Relaxed structures: Im-3m Nb(110) on Fm-3m Ba2MgWO6(110)

6 cells of Nb(110) on 1 of Ba2MgWO6(110), with [1-1-1] along [1-10]; the film is strained by +0.1% and +0.1% in the plane and −0.1% along its normal. The learned potential PET-MAD placed the film on the substrate, for up to three pairs of terminations. DFT then relaxed up to 6 Å on each side of the interface, with the rest of the substrate held and the rest of the film rigid, and the same atoms of each slab alone.

The interface (Ba14Mg7Nb30O42W7), relaxed in r2SCAN+rVV10:
100
Lattice="5.7104 0 0 0 8.0757 0 0 0 44.8" pbc="T T F"
O 1.409 4.038 7.117
O 4.299 4.038 7.117
W 5.709 4.04 8.22
O 5.707 2.029 8.367
Ba 2.855 2.199 8.402
Ba 2.856 5.879 8.404
O 5.709 6.047 8.364
Mg 5.709 0.002 8.693
O 1.367 4.038 9.774
O 4.342 4.039 9.772
O 1.541 8.074 9.843
O 4.168 8.073 9.842
Ba 0.001 2.101 11.214
Mg 2.855 4.038 11.23
Ba 0 5.977 11.216
W 2.856 0.001 11.274
O 2.855 1.92 11.254
O 2.853 6.156 11.257
O 1.49 0 12.611
O 4.22 0 12.611
O 1.365 4.038 12.737
O 4.346 4.038 12.737
Mg 0 0 14.102
Ba 2.855 2.019 14.102
O 0 2.108 14.102
W 0 4.038 14.102
O 0 5.968 14.102
Ba 2.855 6.057 14.102
O 1.365 4.038 15.466
O 4.346 4.038 15.466
O 1.49 0 15.592
O 4.22 0 15.592
W 2.855 0 16.957
O 2.855 1.93 16.957
Ba 0 2.019 16.957
Mg 2.855 4.038 16.957
Ba 0 6.057 16.957
O 2.855 6.146 16.957
O 1.49 0 18.322
O 4.22 0 18.322
O 1.365 4.038 18.447
O 4.346 4.038 18.447
Mg 0 0 19.812
Ba 2.855 2.019 19.812
O 0 2.108 19.812
W 0 4.038 19.812
O 0 5.968 19.812
Ba 2.855 6.057 19.812
O 1.365 4.038 21.177
O 4.346 4.038 21.177
O 1.484 0.005 21.328
O 4.233 0.001 21.33
O 2.864 1.929 22.664
Ba 0.004 2.039 22.675
Mg 2.861 4.043 22.651
Ba 0.004 6.038 22.683
O 2.855 6.149 22.654
W 2.856 8.075 22.663
O 1.507 8.071 24.08
O 4.207 8.062 24.084
O 1.404 4.043 24.182
O 4.338 4.064 24.183
Ba 2.866 2.08 25.394
Ba 2.863 6.023 25.411
Mg 5.703 0.029 25.527
O 5.702 2.121 25.472
O 0.036 5.937 25.541
W 0.017 4.032 25.555
O 1.429 3.957 27.062
O 4.343 3.957 27.069
Nb 4.59 2.231 28.525
Nb 2.855 4.933 28.529
Nb 0.003 5.037 28.457
Nb 1.697 2.229 28.593
Nb 3.689 7.628 28.606
Nb 0.853 7.661 28.614
Nb 0.869 3.633 30.815
Nb 3.729 3.63 30.809
Nb 2.746 0.911 30.851
Nb 5.595 0.923 30.85
Nb 1.804 6.303 30.869
Nb 4.658 6.311 30.863
Nb 1.804 2.277 33.135
Nb 4.66 2.277 33.135
Nb 2.756 4.969 33.135
Nb 5.611 4.969 33.135
Nb 0.853 7.661 33.135
Nb 3.708 7.661 33.135
Nb 2.757 0.933 35.477
Nb 5.612 0.933 35.477
Nb 0.854 3.625 35.477
Nb 3.709 3.625 35.477
Nb 1.805 6.317 35.477
Nb 4.661 6.317 35.477
Nb 1.806 2.279 37.7
Nb 4.661 2.279 37.7
Nb 2.758 4.971 37.7
Nb 5.613 4.971 37.7
Nb 0.855 7.662 37.7
Nb 3.71 7.662 37.7

The strained slab of Im-3m Nb(110) alone (Nb30), relaxed in r2SCAN+rVV10:
30
Lattice="5.7104 0 0 0 8.0757 0 0 0 22.4" pbc="T T F"
Nb 1.859 2.299 6.662
Nb 4.715 2.299 6.662
Nb 2.811 4.991 6.662
Nb 5.666 4.991 6.662
Nb 0.908 7.683 6.662
Nb 3.763 7.683 6.662
Nb 2.811 0.952 8.889
Nb 5.666 0.952 8.889
Nb 0.908 3.644 8.889
Nb 3.763 3.644 8.889
Nb 1.859 6.336 8.889
Nb 4.715 6.336 8.889
Nb 1.859 2.299 11.198
Nb 4.715 2.299 11.198
Nb 2.811 4.99 11.198
Nb 5.666 4.99 11.198
Nb 0.908 7.682 11.198
Nb 3.763 7.682 11.198
Nb 2.812 0.954 13.54
Nb 5.667 0.954 13.54
Nb 0.909 3.646 13.54
Nb 3.764 3.646 13.54
Nb 1.861 6.338 13.54
Nb 4.716 6.338 13.54
Nb 1.861 2.3 15.763
Nb 4.716 2.3 15.763
Nb 2.813 4.992 15.763
Nb 5.668 4.992 15.763
Nb 0.909 7.683 15.763
Nb 3.765 7.683 15.763
